Relaxed structures from a DFT study of Si3Ge (P-4m2) with As on 1.56% of the Ge sites (1.9×10²⁰ cm⁻³); ordered alloy, periodic array of neutral dopants, at the undoped r2SCAN lattice

They can include metastable forms, forms that only their symmetry keeps from distorting, and reference structures, such as a clean host or a free molecule. Many lattices were held, and may come from another functional.

A doped cell (1 As, 63 Ge and 192 Si atoms), relaxed in r2SCAN on the undoped crystal's lattice:
256
Lattice="0 15.5421 10.9852 15.5421 0 -10.9852 0 15.5421 -10.9852" pbc="T T T"
Si 13.585 13.609 -19.221
Si 13.597 15.542 -17.872
Ge 11.657 11.66 -16.48
Ge 11.652 15.542 -16.472
Si 11.658 9.714 -15.076
Si 7.771 13.599 -15.074
Si 11.656 13.598 -15.071
Si 7.771 17.485 -15.074
Si 11.656 17.486 -15.071
Si 11.658 21.37 -15.076
Si 13.599 5.835 -13.736
Si 9.715 9.715 -13.733
Si 13.6 9.715 -13.733
Si 5.828 13.598 -13.731
Si 9.712 13.599 -13.731
Si 13.599 13.6 -13.729
Si 9.712 17.486 -13.731
Si 13.599 17.485 -13.729
Si 13.6 21.369 -13.732
Si 13.598 7.773 -12.389
Si 9.714 11.656 -12.389
Si 13.599 11.656 -12.389
Si 5.824 15.542 -12.393
Si 9.71 15.542 -12.391
Si 13.597 15.542 -12.388
Si 9.714 19.428 -12.389
Si 13.599 19.428 -12.389
Si 13.598 23.311 -12.389
Ge 11.652 3.89 -10.985
Ge 7.771 7.771 -10.985
Ge 11.656 7.773 -10.986
Ge 3.89 11.652 -10.985
Ge 7.773 11.656 -10.984
Ge 11.657 11.657 -10.985
Ge 3.889 15.542 -10.968
Ge 7.767 15.542 -10.983
Ge 11.653 15.542 -10.985
Ge 7.773 19.428 -10.984
Ge 11.657 19.428 -10.985
Ge 11.656 23.312 -10.986
Si 11.648 1.95 -9.579
Si 7.77 5.828 -9.581
Si 11.655 5.832 -9.58
Si 3.887 9.71 -9.58
Si 7.772 9.714 -9.581
Si 11.656 9.714 -9.581
Si 0 13.573 -9.562
Si 3.894 13.592 -9.579
Si 7.773 13.598 -9.581
Si 11.656 13.599 -9.582
Si 0 17.511 -9.562
Si 3.894 17.492 -9.579
Si 7.773 17.486 -9.581
Si 11.656 17.485 -9.582
Si 3.887 21.374 -9.58
Si 7.772 21.37 -9.581
Si 11.656 21.37 -9.581
Si 7.77 25.256 -9.581
Si 11.655 25.252 -9.58
Si 11.648 29.134 -9.579
Si 9.708 1.943 -8.234
Si 13.585 1.933 -8.236
Si 5.827 5.827 -8.238
Si 9.712 5.829 -8.239
Si 13.598 5.828 -8.24
Si 1.944 9.714 -8.24
Si 5.83 9.713 -8.239
Si 9.715 9.715 -8.238
Si 13.599 9.712 -8.24
Si 1.957 13.609 -8.236
Si 5.835 13.599 -8.234
Si 9.715 13.6 -8.238
Si 13.6 13.599 -8.241
Si 1.957 17.475 -8.236
Si 5.835 17.486 -8.234
Si 9.715 17.485 -8.238
Si 13.6 17.485 -8.241
Si 5.83 21.372 -8.239
Si 9.715 21.369 -8.238
Si 13.599 21.372 -8.24
Si 9.712 25.255 -8.239
Si 13.598 25.256 -8.24
Si 9.713 3.888 -6.896
Si 13.605 3.886 -6.9
Si 5.829 7.77 -6.897
Si 9.713 7.772 -6.897
Si 13.599 7.771 -6.896
Si 1.937 11.656 -6.9
Si 5.829 11.654 -6.896
Si 9.714 11.658 -6.895
Si 13.598 11.656 -6.899
Si 1.945 15.542 -6.887
Si 5.829 15.542 -6.895
Si 9.714 15.542 -6.897
Si 13.599 15.542 -6.901
Si 1.937 19.428 -6.9
Si 5.829 19.43 -6.896
Si 9.714 19.426 -6.895
Si 13.598 19.428 -6.899
Si 5.829 23.314 -6.897
Si 9.713 23.312 -6.897
Si 13.599 23.313 -6.896
Si 9.713 27.197 -6.896
Si 13.605 27.198 -6.9
Ge 7.769 0 -5.491
Ge 3.882 3.885 -5.49
Ge 7.77 3.886 -5.491
Ge 11.657 3.882 -5.495
Ge 0 7.773 -5.494
Ge 3.886 7.772 -5.494
Ge 7.771 7.771 -5.493
Ge 11.656 7.77 -5.494
Ge 0 11.659 -5.491
Ge 3.885 11.66 -5.495
Ge 7.772 11.656 -5.491
Ge 11.66 11.657 -5.49
Ge 0 15.542 -5.487
Ge 3.89 15.542 -5.487
Ge 7.773 15.542 -5.491
Ge 11.659 15.542 -5.494
Ge 0 19.426 -5.491
Ge 3.885 19.424 -5.495
Ge 7.772 19.429 -5.491
Ge 11.66 19.427 -5.49
Ge 3.886 23.312 -5.494
Ge 7.771 23.313 -5.493
Ge 11.656 23.314 -5.494
Ge 7.77 27.198 -5.491
Si 3.886 1.937 -4.086
Si 0 5.829 -4.091
Si 3.888 5.829 -4.089
Si 7.772 5.829 -4.089
Si 0 9.714 -4.089
Si 3.884 9.714 -4.091
Si 7.77 9.713 -4.089
Si 11.654 9.713 -4.089
Si 0 13.599 -4.085
Si 3.886 13.598 -4.086
Si 7.771 13.599 -4.089
Si 11.656 13.605 -4.086
Si 0 17.485 -4.085
Si 3.886 17.486 -4.086
Si 7.771 17.485 -4.089
Si 11.656 17.48 -4.086
Si 0 21.37 -4.089
Si 3.884 21.37 -4.091
Si 7.77 21.371 -4.089
Si 11.654 21.372 -4.089
Si 0 25.255 -4.091
Si 3.888 25.255 -4.089
Si 7.772 25.255 -4.089
Si 3.886 29.147 -4.086
Si 1.943 5.835 -2.751
Si 13.599 9.708 -2.751
Si 1.943 25.25 -2.751
Si 5.828 1.944 -2.746
Si 1.933 1.957 -2.749
Si 5.829 5.83 -2.746
Si 9.715 5.827 -2.748
Si 1.942 9.715 -2.747
Si 5.827 9.715 -2.748
Si 9.713 9.712 -2.746
Si 1.943 13.6 -2.744
Si 5.83 13.599 -2.746
Si 9.714 13.598 -2.746
Si 13.609 13.585 -2.749
Si 1.943 17.485 -2.744
Si 5.83 17.486 -2.746
Si 9.714 17.486 -2.746
Si 13.609 17.499 -2.749
Si 1.942 21.369 -2.747
Si 5.827 21.369 -2.748
Si 9.713 21.372 -2.746
Si 5.829 25.255 -2.746
Si 1.95 3.894 -1.406
Si 5.832 3.887 -1.405
Si 1.944 7.773 -1.404
Si 5.828 7.772 -1.405
Si 9.714 7.77 -1.405
Si 13.592 11.648 -1.406
Si 1.943 11.656 -1.403
Si 5.828 11.656 -1.404
Si 9.71 11.655 -1.405
Si 1.945 15.542 -1.403
Si 5.832 15.542 -1.405
Si 9.718 15.542 -1.408
Si 13.573 15.542 -1.423
Si 1.943 19.428 -1.403
Si 5.828 19.428 -1.404
Si 9.71 19.429 -1.405
Si 13.592 19.436 -1.406
Si 1.944 23.311 -1.404
Si 5.828 23.312 -1.405
Si 9.714 23.314 -1.405
Si 1.95 27.19 -1.406
Si 5.832 27.197 -1.405
As 0 0 0
Ge 0 3.889 -0.017
Ge 3.89 3.89 0
Ge 0 7.767 -0.003
Ge 3.886 7.773 -0.001
Ge 7.771 7.771 0
Ge 0 11.653 0
Ge 3.886 11.657 0
Ge 7.769 11.656 0.001
Ge 11.652 11.652 0
Ge 0 15.542 0
Ge 3.889 15.542 0
Ge 7.775 15.542 0.003
Ge 11.653 15.542 0.017
Ge 0 19.431 0
Ge 3.886 19.428 0
Ge 7.769 19.428 0.001
Ge 0 23.317 -0.003
Ge 3.886 23.312 -0.001
Ge 0 27.196 -0.017
Si 0 5.824 1.408
Si 0 9.71 1.405
Si 3.886 9.714 1.404
Si 0 13.597 1.403
Si 3.886 13.599 1.403
Si 7.769 13.598 1.404
Si 0 17.487 1.403
Si 3.886 17.485 1.403
Si 7.769 17.486 1.404
Si 0 21.374 1.405
Si 3.886 21.37 1.404
Si 0 25.26 1.408
Si 1.944 5.828 2.746
Si 1.943 9.712 2.746
Si 5.827 9.715 2.748
Si 1.943 13.599 2.744
Si 5.827 13.6 2.747
Si 1.943 17.485 2.744
Si 5.827 17.485 2.747
Si 1.943 21.372 2.746
Si 9.708 13.599 2.751
Si 1.943 7.771 4.089
Si 1.944 11.656 4.086
Si 5.828 11.658 4.091
Si 1.943 15.542 4.085
Si 5.828 15.542 4.089
Si 9.713 15.542 4.091
Si 1.944 19.428 4.086
Si 5.828 19.426 4.091
Si 1.943 23.313 4.089
Ge 0 7.769 5.491
Ge 0 11.652 5.487
Ge 3.882 11.657 5.495
Ge 0 15.542 5.487
Ge 3.883 15.542 5.491
Ge 0 19.432 5.487
Si 0 13.597 6.887
Si 0 17.487 6.887
Si 1.933 13.585 8.236
Si 1.969 15.542 9.562
